Relaxed structures from a DFT study of these cases:
- a Si vacancy with added H near the interface of HfO2/SiO2 on Si0.75Ge0.25(001) strained to Si
- a Si vacancy near the interface of HfO2/SiO2 on Si0.75Ge0.25(001) strained to Si

They can include metastable forms and reference structures, such as a clean host or a free molecule. Learned potentials proposed many of the starting structures, and made any amorphous part.

A periodic cell (Ge22H5Hf33O130Si99, charge -2, net moment 1 μB), relaxed in r2SCAN:
289
Lattice="10.8885 0 0 0 10.8885 0 1.0626 -0.3853 38.1647" pbc="T T T"
O 2.801 2.772 0.061
O 8.269 8.141 0.108
Si 4.009 3.865 0.236
Si 9.438 9.273 0.214
Si 1.558 1.753 0.339
Si 1.957 7.061 0.312
Si 4.024 9.394 0.3
Si 7.167 6.987 0.412
Si 7.46 1.803 0.507
Si 9.096 3.574 0.503
Si 0.197 8.137 1.516
Ge 2.781 0.061 1.56
Si 5.627 2.774 1.618
Ge 5.545 8.182 1.642
Si 8.469 0.049 1.652
Ge 8.255 5.395 1.749
Si 3.024 5.506 1.654
Ge 10.914 2.755 1.774
Si 4.241 1.388 2.957
Ge 1.509 4.213 3.018
Si 9.756 6.797 2.984
Si 1.467 9.528 2.987
Ge 6.972 9.615 2.991
Si 6.862 4.093 3.147
Si 4.288 6.809 3.125
Si 9.72 1.296 3.19
Si 5.564 0.057 4.385
Ge 2.871 2.734 4.389
Si 8.289 2.713 4.442
Si 2.861 8.205 4.383
Ge 8.349 8.161 4.38
Si 0.204 -0.044 4.495
Si 0.145 5.509 4.452
Si 5.595 5.47 4.533
Si 1.515 1.374 5.844
Si 6.926 1.369 5.784
Si 4.203 4.103 5.811
Si 9.666 4.101 5.796
Si 1.51 6.86 5.768
Si 9.683 9.528 5.808
Si 4.228 9.573 5.771
Si 6.98 6.826 5.851
Ge 8.301 0.006 7.187
Si 2.914 0.053 7.193
Ge 5.563 2.722 7.177
Si 10.985 2.722 7.196
Ge 2.837 5.48 7.176
Si 8.345 5.463 7.208
Ge 11.014 8.15 7.195
Si 5.601 8.23 7.161
Si 1.444 4.102 8.546
Si 4.243 6.871 8.512
Si 4.259 1.361 8.623
Si 9.609 1.401 8.625
Ge 6.952 4.101 8.601
Si 9.664 6.802 8.626
Si 6.944 9.537 8.607
Ge 1.5 9.587 8.566
Si 10.975 0.027 9.945
Si 2.863 2.797 9.87
Si 5.58 5.554 9.885
Si 5.66 0.036 10.009
Si 10.996 5.418 9.982
Ge 2.881 8.17 9.968
Si 8.309 8.183 9.986
Ge 8.134 2.618 10.143
Si 1.54 1.38 11.16
Si 4.175 4.25 11.207
Si 9.594 4.078 11.325
Si 1.466 6.808 11.333
Si 6.955 6.794 11.327
Si 4.312 9.538 11.288
Si 9.628 9.577 11.39
Si 6.657 1.334 11.748
H 5.101 3.402 12.004
Ge 11.039 2.664 12.549
Ge 3.003 0.144 12.554
Si 2.935 5.582 12.701
Si 11.026 8.181 12.704
Ge 8.197 5.354 12.787
Ge 5.667 8.196 12.753
Si 8.294 0.007 12.876
Si 4.672 1.405 13.834
Si 1.658 9.559 13.839
Ge 1.609 4.037 13.874
Si 9.793 1.347 14.116
Si 9.703 6.777 14.057
Si 6.842 3.877 14.192
Si 4.283 6.867 14.199
Ge 7.053 9.487 14.388
Si 2.88 2.463 15.085
Si 10.96 5.188 15.222
Si 0.652 0.193 15.259
Si 8.714 3.03 15.341
Si 3.296 8.756 15.313
Si 5.046 10.454 15.316
Si 5.926 5.669 15.445
O 1.825 1.297 15.576
Si 8.263 7.783 15.631
O 9.895 4.09 15.877
O 7.053 6.751 15.964
H 0.843 5.864 16.294
O 3.182 3.235 16.51
H 5.249 0.003 16.733
O 8.246 2.192 16.694
O 11.307 10.345 16.732
O 2.53 8.658 16.814
O 5.141 5.376 16.873
O 8.941 8.047 17.128
Si 1.343 9.378 17.661
Si 2.667 3.32 18.032
O 6.548 3.557 18.119
Si 7.926 2.712 18.171
O 1.143 3.931 18.188
O 10.127 5.898 18.186
Si 5.348 4.63 18.263
Si 9.853 7.488 18.339
O 11.264 8.271 18.357
O 2.724 1.844 18.679
O 9.293 3.452 18.702
O 3.87 4.149 18.774
Si 10.59 4.457 18.776
O 2.021 10.21 18.889
O 7.518 1.495 19.142
O 5.932 5.574 19.463
Si 2.124 0.736 19.66
O 9.076 7.718 19.792
O 0.626 1.271 20.045
O 6.724 10.055 20.141
Si 7.593 0.529 20.408
O 10.823 4.69 20.366
O 9.186 0.228 20.609
O 2.987 0.593 21.025
Si 6.405 5.167 20.951
Si 10.448 1.019 21.201
O 7.862 4.533 21.236
Si 9.238 7.966 21.38
Hf 6.036 8.774 21.444
O 5.317 4.13 21.608
O 6.397 6.633 21.678
O 7.135 1.185 21.808
O 3.287 5.742 21.83
O 10.381 8.946 21.784
Hf 9.768 4.452 21.938
O 10.067 2.397 22.055
O 4.181 8.218 22.055
O 9.371 6.557 22.243
O 7.883 8.529 22.2
O 2.867 3.136 22.332
O 1.58 7.684 22.311
Si 3.919 4.347 22.353
O 11.113 0.276 22.487
Si 3.044 7.171 22.53
O 5.458 10.237 22.724
Hf 3.169 1.029 22.935
O 11.311 4.794 23.3
Hf 0.729 9.227 23.286
O 2.625 9.946 23.438
Hf 7.606 6.601 23.473
Hf 6.616 0.827 23.683
O 4.939 1.933 23.718
O 1.617 1.806 23.906
O 3.869 4.575 24.016
O 6.487 4.983 23.989
Hf 10.462 1.534 24.096
O 8.878 4.847 24.113
O 8.436 1.968 24.168
O 3.369 7.187 24.207
O 5.907 7.587 24.205
Hf 1.869 3.816 24.331
Hf 4.473 9.175 24.27
O 11.482 7.82 24.818
Hf 10.445 6.02 24.876
O 8.741 7.436 24.936
O 10.656 10.596 24.885
Hf 5.061 5.91 25.147
O 6.235 10.129 25.053
O 3.737 0.327 25.214
Hf 7.526 3.589 25.168
O 11.012 3.06 25.414
O 1.393 5.471 25.619
O 6.598 1.658 25.698
Hf 4.55 2.187 25.848
O 2.726 3.008 26.071
O 5.608 4.002 26.109
Hf 2.171 7.308 26.167
O 3.731 8.758 26.181
O 6.709 6.27 26.489
O 3.772 6.011 26.67
O 8.616 9.762 26.675
O 9.806 5.989 26.757
Hf 6.822 -0.249 26.911
Hf 8.311 7.58 26.928
Hf 10.535 10.412 26.938
O 1.47 0.766 27.012
O 1.294 9.112 27.024
Hf 3.044 10.467 27.048
O 8.012 3.749 27.066
O 9.937 1.443 27.195
Hf 0.95 2.704 27.306
O 4.717 0.893 27.509
O 6.515 8.807 27.72
Hf 6.518 4.906 28.046
O 1.951 6.893 28.227
O 9.986 7.938 28.17
O 7.28 1.125 28.352
O 10.401 3.906 28.358
Hf 8.887 2.487 28.531
O 2.24 3.785 28.481
O 4.9 3.693 28.642
Hf 3.394 5.459 28.653
O 8.037 6.16 28.702
Hf 9.968 5.848 28.895
O 5.232 6.391 29.008
O 2.778 9.71 29.025
O 10.627 10.325 29.028
Hf 0.843 8.503 29.131
Hf 5.597 1.876 29.341
O 0.924 1.858 29.509
Hf 5.766 8.326 29.539
O 7.301 3.457 29.556
O 5.414 10.484 29.819
O 3.727 1.503 30.043
O 11.07 6.931 30.269
O 9.28 1.873 30.431
Hf 2.356 2.963 30.354
O 2.897 5.112 30.54
O 7.379 8.195 30.522
Hf 10.898 0.48 30.737
Hf 3.61 10.359 30.673
O 9.533 4.656 30.889
O 4.405 8.468 31.048
O 0.915 9.352 31.045
O 5.844 2.501 31.391
Hf 7.923 3.234 31.544
O 1.946 0.846 31.752
O 1.048 3.677 31.809
Si 10.568 4.493 32.11
Si 7.704 8.392 32.092
O 3.494 3.372 32.224
O 7.064 4.921 32.219
Hf 11.157 7.861 32.299
O 9.875 0.084 32.431
O 2.382 7.206 32.415
O 9.164 7.827 32.353
O 7.458 9.939 32.466
Hf 2.503 5.175 32.614
Si 4.827 2.595 32.667
O 7.797 1.692 32.773
O 11.226 5.804 32.775
O 6.492 7.58 32.907
O 3.205 9.829 32.859
O 4.256 1.108 33.031
Si 8.401 0.236 33.076
Si 2.742 0.468 33.144
O 4.713 5.934 33.086
Hf 4.043 7.942 33.117
O 9.74 3.579 33.207
Si 6.362 5.926 33.237
O 5.425 3.315 34.003
O 11.17 8.719 34.087
O 1.907 0.773 34.454
O 2.431 5.183 34.574
O 8.246 0.057 34.698
O 7.166 5.823 34.651
Si 9.956 3.426 34.874
O 3.402 7.592 34.969
O 11.485 2.875 35.197
O 8.758 2.498 35.397
O 9.616 4.906 35.409
O 9.235 7.458 35.383
O 3.463 2.532 35.464
Si 5.09 2.79 35.533
Si 10.732 8.131 35.521
Si 1.932 1.951 35.584
Si 8.465 6.05 35.618
Si 2.421 6.433 35.602
Si 7.781 1.23 35.713
O 6.168 1.554 35.651
O 11.798 6.962 35.853
O 5.415 3.78 36.784
O 10.788 9.195 36.772
O 1.827 1.261 37.039
O 2.812 5.86 37.07
O 7.843 5.974 37.11
O 8.1 0.768 37.212
H 10.643 3.609 37.337
H 5.734 9.58 37.252
O 3.971 7.912 37.975

A periodic cell (Ge22H5Hf33O130Si99, charge -3, net moment 2 μB), relaxed in r2SCAN:
289
Lattice="10.8885 0 0 0 10.8885 0 1.0626 -0.3853 38.1647" pbc="T T T"
O 2.808 2.779 0.07
O 8.277 8.147 0.114
Si 4.016 3.874 0.234
Si 9.444 9.281 0.208
Si 1.564 1.76 0.342
Si 1.965 7.071 0.307
Si 4.035 9.402 0.306
Si 7.171 6.995 0.411
Si 7.467 1.809 0.502
Si 9.106 3.579 0.505
Si 0.206 8.147 1.512
Ge 2.789 0.069 1.563
Si 8.477 0.056 1.65
Si 5.637 2.781 1.615
Ge 5.555 8.189 1.649
Ge 8.262 5.401 1.747
Si 3.031 5.514 1.651
Ge 10.922 2.761 1.78
Si 4.255 1.393 2.956
Ge 1.521 4.218 3.02
Si 9.767 6.802 2.981
Si 1.477 9.531 2.989
Ge 6.985 9.621 2.996
Si 6.871 4.097 3.147
Si 4.296 6.812 3.127
Si 9.728 1.299 3.193
Si 5.576 0.062 4.389
Ge 2.887 2.739 4.388
Si 8.298 2.716 4.444
Si 2.871 8.209 4.387
Ge 8.363 8.164 4.382
Si 0.214 -0.041 4.497
Si 0.156 5.514 4.452
Si 5.605 5.474 4.535
Si 1.533 1.377 5.841
Si 6.938 1.373 5.789
Si 4.216 4.106 5.816
Si 9.678 4.103 5.797
Si 1.52 6.862 5.773
Si 9.695 9.53 5.813
Si 4.24 9.574 5.776
Si 6.993 6.829 5.853
Ge 8.313 0.008 7.192
Si 2.927 0.055 7.199
Ge 5.574 2.725 7.184
Si 11.006 2.723 7.189
Ge 2.849 5.483 7.182
Si 8.356 5.464 7.21
Si 5.616 8.232 7.167
Ge 11.026 8.152 7.202
Si 4.261 6.87 8.521
Si 4.274 1.361 8.632
Si 9.637 1.403 8.616
Si 1.456 4.101 8.551
Ge 6.971 4.099 8.607
Si 9.674 6.801 8.631
Si 6.952 9.542 8.615
Ge 1.517 9.584 8.574
Si 10.989 0.024 9.949
Si 2.873 2.794 9.877
Si 5.594 5.545 9.895
Si 5.684 0.049 10.025
Si 11.01 5.418 9.988
Ge 2.903 8.174 9.98
Si 8.318 8.183 9.99
Ge 8.163 2.606 10.131
Si 1.551 1.376 11.171
Si 4.18 4.248 11.219
Si 9.608 4.073 11.325
Si 1.478 6.811 11.34
Si 6.964 6.794 11.334
Si 4.329 9.55 11.302
Si 9.635 9.577 11.397
Si 6.675 1.376 11.753
H 5.091 3.39 12.022
Ge 3.009 0.142 12.575
Ge 11.046 2.658 12.558
Si 2.937 5.577 12.71
Si 11.035 8.183 12.709
Ge 8.209 5.35 12.787
Ge 5.673 8.192 12.764
Si 8.291 0.01 12.872
Si 4.66 1.401 13.873
Ge 1.622 4.022 13.887
Si 1.661 9.555 13.857
Si 9.795 1.334 14.118
Si 9.715 6.771 14.054
Si 6.848 3.87 14.178
Si 4.285 6.861 14.21
Ge 7.057 9.487 14.396
Si 2.875 2.44 15.114
Si 10.966 5.179 15.222
Si 0.641 0.178 15.283
Si 8.715 3.022 15.336
Si 3.296 8.747 15.334
Si 5.046 10.443 15.337
Si 5.932 5.656 15.448
O 1.794 1.298 15.607
Si 8.275 7.773 15.628
O 9.896 4.083 15.867
O 7.061 6.742 15.954
H 0.85 5.853 16.294
O 3.185 3.215 16.531
O 8.246 2.181 16.684
H 5.257 -0.028 16.759
O 2.532 8.656 16.833
O 11.301 10.327 16.752
O 5.152 5.37 16.878
O 8.961 8.023 17.12
Si 1.346 9.372 17.692
Si 2.675 3.296 18.058
O 6.551 3.543 18.104
Si 7.925 2.69 18.168
O 1.147 3.9 18.199
O 10.143 5.869 18.173
Si 5.356 4.618 18.27
Si 9.863 7.457 18.34
O 11.269 8.252 18.369
O 2.752 1.826 18.71
O 9.295 3.426 18.696
O 3.877 4.145 18.78
Si 10.593 4.431 18.787
O 2.024 10.206 18.914
O 7.493 1.468 19.12
O 5.951 5.551 19.469
Si 2.157 0.724 19.713
O 9.067 7.666 19.78
O 0.662 1.272 20.084
O 6.748 10.001 20.1
Si 7.622 0.473 20.365
O 10.822 4.674 20.371
O 9.227 0.197 20.495
Si 6.421 5.143 20.962
O 3.009 0.58 21.073
Si 10.436 0.994 21.188
O 7.876 4.512 21.246
Si 9.258 7.932 21.365
Hf 6.055 8.745 21.432
O 5.331 4.11 21.615
O 6.412 6.613 21.679
O 10.428 8.896 21.713
O 7.222 1.1 21.79
O 3.312 5.708 21.864
O 10.039 2.37 22.033
Hf 9.79 4.423 21.962
O 4.191 8.19 22.052
O 9.387 6.535 22.247
O 7.911 8.511 22.184
O 2.871 3.121 22.333
O 1.59 7.646 22.309
Si 3.94 4.31 22.382
O 11.011 0.223 22.496
Si 3.055 7.143 22.535
O 5.5 10.19 22.706
Hf 3.191 1.068 23.013
O 11.322 4.749 23.317
Hf 0.732 9.203 23.262
O 2.611 9.919 23.429
Hf 7.622 6.589 23.474
O 5.061 1.928 23.602
Hf 6.664 0.789 23.663
O 1.532 1.777 23.873
O 6.491 4.983 24
Hf 10.427 1.505 24.099
O 3.913 4.519 24.053
O 8.879 4.839 24.118
O 8.423 1.978 24.157
O 3.378 7.165 24.211
O 5.915 7.58 24.193
Hf 4.468 9.161 24.234
Hf 1.895 3.731 24.377
O 11.481 7.8 24.799
Hf 10.469 5.989 24.874
O 8.744 7.436 24.933
O 10.626 10.57 24.896
O 3.723 0.354 25.134
O 6.199 10.119 25.052
Hf 7.51 3.577 25.167
Hf 5.065 5.92 25.152
O 10.981 3.04 25.439
O 1.401 5.466 25.634
O 6.577 1.656 25.675
Hf 4.492 2.265 25.676
O 5.609 4.03 26.139
O 2.668 3.009 26.176
Hf 2.165 7.315 26.159
O 3.708 8.789 26.151
O 6.695 6.303 26.497
O 3.778 6.036 26.682
O 8.567 9.781 26.674
O 9.802 5.998 26.759
Hf 6.761 -0.21 26.894
Hf 8.296 7.603 26.911
Hf 10.499 10.394 26.935
O 1.426 0.76 27.005
O 1.272 9.112 27.011
Hf 3.037 10.517 26.998
O 7.997 3.762 27.064
O 9.898 1.427 27.215
Hf 0.916 2.705 27.327
O 4.681 0.895 27.465
O 6.464 8.839 27.714
Hf 6.493 4.923 28.038
O 9.975 7.972 28.145
O 1.938 6.907 28.227
O 7.234 1.142 28.356
O 10.358 3.91 28.374
Hf 8.848 2.493 28.519
O 2.169 3.84 28.526
O 4.858 3.729 28.66
Hf 3.378 5.474 28.655
O 8.026 6.178 28.697
Hf 9.951 5.864 28.872
O 5.22 6.413 29.015
O 2.771 9.728 28.98
O 10.611 10.331 29.04
Hf 0.842 8.52 29.109
Hf 5.54 1.892 29.302
O 0.91 1.868 29.517
O 7.266 3.476 29.547
Hf 5.741 8.351 29.527
O 5.37 10.503 29.819
O 3.688 1.515 30.038
O 11.044 6.96 30.261
O 9.255 1.884 30.427
Hf 2.336 2.988 30.36
O 7.362 8.231 30.51
O 2.905 5.146 30.56
Hf 10.878 0.496 30.728
Hf 3.559 10.366 30.651
O 9.505 4.666 30.904
O 4.371 8.481 31.043
O 0.95 9.37 31.033
O 5.82 2.505 31.38
Hf 7.894 3.243 31.521
O 1.926 0.865 31.765
O 1.031 3.704 31.812
Si 10.546 4.512 32.116
Si 7.69 8.417 32.076
O 3.477 3.387 32.234
O 7.047 4.929 32.221
O 9.153 7.863 32.343
Hf 11.148 7.883 32.274
O 9.858 0.087 32.426
O 2.364 7.224 32.423
O 7.434 9.96 32.469
Hf 2.485 5.193 32.609
Si 4.813 2.607 32.661
O 7.787 1.715 32.777
O 11.205 5.828 32.773
O 6.486 7.595 32.895
O 3.194 9.845 32.867
Si 8.386 0.254 33.069
Si 2.731 0.483 33.145
O 4.242 1.128 33.051
O 4.705 5.954 33.093
Hf 4.031 7.962 33.101
O 9.743 3.593 33.226
Si 6.353 5.944 33.231
O 5.417 3.326 34
O 11.166 8.728 34.078
O 1.901 0.787 34.462
O 2.422 5.199 34.576
O 7.164 5.844 34.647
O 8.242 0.074 34.695
Si 9.956 3.441 34.882
O 3.398 7.613 34.969
O 11.483 2.891 35.217
O 8.761 2.513 35.415
O 9.611 4.92 35.426
O 9.232 7.472 35.386
O 3.461 2.547 35.478
Si 5.088 2.804 35.528
Si 10.732 8.144 35.511
Si 1.931 1.964 35.589
Si 8.46 6.066 35.615
Si 2.42 6.452 35.595
Si 7.781 1.243 35.712
O 6.168 1.57 35.657
O 11.797 6.981 35.863
O 5.415 3.792 36.783
O 10.784 9.209 36.767
O 1.83 1.27 37.046
O 2.816 5.877 37.066
O 7.835 5.994 37.109
O 8.099 0.773 37.212
H 10.662 3.619 37.345
H 5.748 9.59 37.26
O 3.986 7.92 37.979

A periodic cell (Ge22H5Hf33O130Si99, charge -3), relaxed in r2SCAN:
289
Lattice="10.8885 0 0 0 10.8885 0 1.0626 -0.3853 38.1647" pbc="T T T"
O 2.851 2.776 0.051
O 8.324 8.139 0.105
Si 4.054 3.876 0.224
Si 9.485 9.28 0.206
Si 1.609 1.757 0.335
Si 2.011 7.072 0.302
Si 4.086 9.397 0.293
Si 7.217 6.99 0.412
Si 7.511 1.81 0.495
Si 9.154 3.577 0.494
Si 0.256 8.152 1.504
Ge 2.845 0.069 1.552
Si 8.523 0.059 1.642
Si 5.685 2.79 1.601
Si 3.077 5.516 1.644
Ge 5.604 8.19 1.644
Ge 8.319 5.4 1.74
Ge 0.084 2.765 1.772
Si 4.314 1.397 2.946
Ge 1.572 4.22 3.015
Si 9.825 6.801 2.972
Si 1.536 9.531 2.979
Ge 7.036 9.622 2.987
Si 6.926 4.093 3.134
Si 4.347 6.811 3.121
Si 9.781 1.299 3.181
Si 5.633 0.064 4.383
Ge 2.954 2.75 4.377
Si 8.359 2.721 4.434
Si 2.927 8.21 4.384
Ge 8.421 8.166 4.366
Si 0.276 -0.036 4.48
Si 0.216 5.521 4.451
Si 5.66 5.468 4.518
Si 1.605 1.379 5.816
Si 7.002 1.377 5.778
Si 4.273 4.119 5.817
Si 9.742 4.103 5.789
Si 7.053 6.823 5.823
Si 1.585 6.862 5.778
Si 9.765 9.526 5.793
Si 4.3 9.577 5.771
Si 5.665 8.196 7.14
Ge 8.393 0.011 7.166
Si 2.985 0.064 7.189
Ge 5.634 2.725 7.171
Si 0.235 2.755 7.165
Ge 2.916 5.498 7.203
Si 8.414 5.473 7.189
Ge 0.201 8.157 7.199
Si 9.79 1.388 8.549
Si 7.035 9.495 8.541
Si 4.304 1.394 8.622
Si 1.567 4.095 8.589
Ge 6.996 4.143 8.58
Si 9.739 6.794 8.619
Si 4.34 6.86 8.561
Ge 1.592 9.583 8.572
Si 5.71 -0.03 9.887
Si 11.102 0.039 9.965
Ge 8.382 2.699 9.951
Si 3.034 2.873 9.972
Si 11.097 5.441 9.984
Si 5.591 5.483 9.973
Ge 2.976 8.196 10.002
Si 8.38 8.173 9.971
Si 1.659 1.425 11.185
Si 7.062 1.234 11.312
Si 9.685 4.114 11.328
Si 6.996 6.802 11.303
Si 4.391 9.6 11.335
Si 1.565 6.811 11.36
Si 9.729 9.55 11.368
Si 4.463 4.089 11.474
H 6.099 2.089 12.044
Ge 3.154 0.266 12.637
Ge 11.08 2.658 12.554
Si 3.008 5.516 12.676
Si 11.123 8.205 12.717
Si 8.348 -0.05 12.825
Ge 8.217 5.367 12.766
Ge 5.685 8.172 12.757
Si 1.716 9.661 13.85
Ge 1.602 4.056 13.901
Si 9.719 6.826 14.029
Si 9.755 1.341 14.074
Si 6.699 3.88 14.075
Si 4.587 1.524 14.198
Si 4.235 6.882 14.196
Ge 6.998 9.512 14.375
Si 2.721 2.465 15.233
Si 10.88 5.182 15.19
Si 0.569 0.206 15.282
Si 8.586 3.004 15.256
Si 5.862 5.672 15.412
Si 3.269 8.761 15.35
Si 5.02 10.441 15.458
Si 8.236 7.793 15.593
O 1.576 1.403 15.768
O 9.735 4.109 15.755
O 7.068 6.691 15.877
H 0.717 5.786 16.332
O 8.119 2.22 16.64
O 3.06 3.319 16.595
O 11.19 10.256 16.692
O 2.455 8.623 16.827
O 5.134 5.377 16.87
H 5.345 10.666 16.904
O 8.874 8.048 17.114
Si 1.263 9.358 17.653
Si 7.842 2.7 18.142
Si 2.585 3.38 18.12
O 6.442 3.514 18.162
O 10.024 5.902 18.19
O 1.053 3.956 18.258
Si 5.292 4.645 18.276
Si 9.77 7.494 18.341
O 11.192 8.264 18.383
O 9.208 3.451 18.66
O 2.685 1.906 18.767
O 3.802 4.231 18.818
Si 10.485 4.47 18.8
O 1.948 10.253 18.834
O 7.494 1.449 19.094
O 5.914 5.588 19.458
Si 2.061 0.743 19.671
O 8.992 7.728 19.792
O 0.558 1.263 20.052
O 6.669 10.041 20.127
Si 7.54 0.515 20.387
O 10.704 4.703 20.386
O 9.13 0.207 20.61
O 2.912 0.554 21.036
Si 6.361 5.166 20.952
Si 10.385 1.004 21.209
O 7.805 4.51 21.241
Si 9.18 7.962 21.381
Hf 5.986 8.766 21.44
O 5.265 4.13 21.594
O 6.358 6.627 21.685
O 7.081 1.186 21.78
O 3.233 5.729 21.841
O 10.342 8.923 21.775
Hf 9.692 4.434 21.976
O 4.133 8.204 22.041
O 10.014 2.385 22.059
O 9.305 6.551 22.241
O 7.834 8.535 22.207
O 2.824 3.123 22.326
O 1.535 7.672 22.316
Si 3.874 4.334 22.354
O 11.04 0.257 22.496
Si 2.999 7.162 22.534
O 5.416 10.226 22.712
Hf 3.133 1.015 22.945
O 11.264 4.786 23.304
Hf 0.682 9.216 23.287
O 2.576 9.933 23.441
Hf 7.558 6.608 23.488
Hf 6.586 0.82 23.668
O 4.915 1.928 23.692
O 1.566 1.792 23.899
O 3.832 4.554 24.02
O 6.44 4.98 23.985
Hf 10.416 1.52 24.108
O 8.831 4.848 24.119
O 8.394 1.973 24.157
O 3.329 7.177 24.207
O 5.862 7.586 24.207
Hf 1.825 3.801 24.328
Hf 4.429 9.179 24.275
O 11.441 7.815 24.822
Hf 10.409 6.016 24.879
O 8.71 7.441 24.935
O 10.624 10.585 24.895
O 6.204 10.122 25.04
Hf 5.017 5.906 25.148
O 3.708 0.318 25.197
Hf 7.471 3.581 25.167
O 10.972 3.054 25.415
O 1.358 5.466 25.614
O 6.551 1.659 25.683
Hf 4.496 2.192 25.815
O 2.673 3.013 26.077
O 5.565 4.006 26.12
Hf 2.13 7.303 26.171
O 3.694 8.741 26.18
O 6.68 6.267 26.478
O 3.734 6.008 26.674
O 8.574 9.771 26.679
O 9.781 5.989 26.76
Hf 6.739 -0.253 26.907
Hf 8.278 7.598 26.927
Hf 10.491 10.401 26.943
O 1.443 0.763 27.024
O 1.261 9.109 27.027
Hf 3.025 10.463 27.042
O 7.979 3.748 27.057
O 9.915 1.44 27.193
Hf 0.923 2.699 27.306
O 4.704 0.921 27.499
O 6.52 8.771 27.718
Hf 6.491 4.915 28.041
O 1.912 6.888 28.231
O 9.961 7.949 28.163
O 7.261 1.125 28.341
O 10.37 3.904 28.358
Hf 8.854 2.483 28.517
O 2.211 3.79 28.488
O 4.864 3.735 28.675
Hf 3.374 5.46 28.656
O 8.012 6.161 28.704
Hf 9.944 5.85 28.881
O 5.207 6.405 29.003
O 2.744 9.709 29.026
O 10.598 10.328 29.037
Hf 0.817 8.506 29.127
Hf 5.57 1.884 29.302
O 0.907 1.862 29.519
O 7.276 3.462 29.544
Hf 5.761 8.327 29.53
O 5.394 10.475 29.786
O 3.713 1.499 30.038
O 11.036 6.937 30.271
O 9.254 1.872 30.424
Hf 2.346 2.964 30.351
O 2.873 5.12 30.546
O 7.371 8.201 30.529
Hf 10.881 0.485 30.735
Hf 3.596 10.356 30.66
O 9.519 4.648 30.896
O 4.398 8.47 31.048
O 0.898 9.354 31.047
O 5.834 2.504 31.379
Hf 7.902 3.232 31.527
O 1.938 0.845 31.755
O 1.04 3.672 31.813
Si 10.558 4.486 32.11
Si 7.695 8.403 32.094
O 3.489 3.375 32.225
O 7.065 4.927 32.221
Hf 11.147 7.858 32.289
O 9.864 0.095 32.436
O 2.375 7.204 32.414
O 9.155 7.843 32.369
O 7.445 9.951 32.467
Hf 2.49 5.173 32.611
Si 4.825 2.596 32.657
O 7.785 1.705 32.78
O 11.217 5.8 32.772
O 6.488 7.588 32.915
O 3.204 9.831 32.856
O 4.254 1.112 33.032
Si 8.39 0.248 33.075
Si 2.742 0.469 33.139
O 4.716 5.937 33.092
Hf 4.041 7.943 33.103
O 9.747 3.573 33.218
Si 6.365 5.932 33.24
O 5.433 3.313 33.993
O 11.186 8.715 34.082
O 1.92 0.775 34.458
O 2.433 5.189 34.575
O 8.246 0.061 34.697
O 7.18 5.83 34.652
Si 9.97 3.427 34.877
O 3.407 7.603 34.965
O 11.5 2.875 35.205
O 8.776 2.499 35.41
O 9.63 4.908 35.414
O 9.252 7.462 35.385
O 3.478 2.541 35.465
Si 5.105 2.798 35.526
Si 10.75 8.134 35.517
Si 1.95 1.954 35.585
Si 8.481 6.055 35.617
Si 2.434 6.441 35.599
Si 7.795 1.233 35.717
O 6.183 1.562 35.66
O 11.811 6.965 35.866
O 5.441 3.797 36.769
O 10.815 9.207 36.762
O 1.862 1.263 37.043
O 2.846 5.873 37.064
O 7.868 5.983 37.114
O 8.125 0.764 37.212
H 5.8 9.58 37.245
H 10.709 3.619 37.333
O 4.037 7.914 37.964
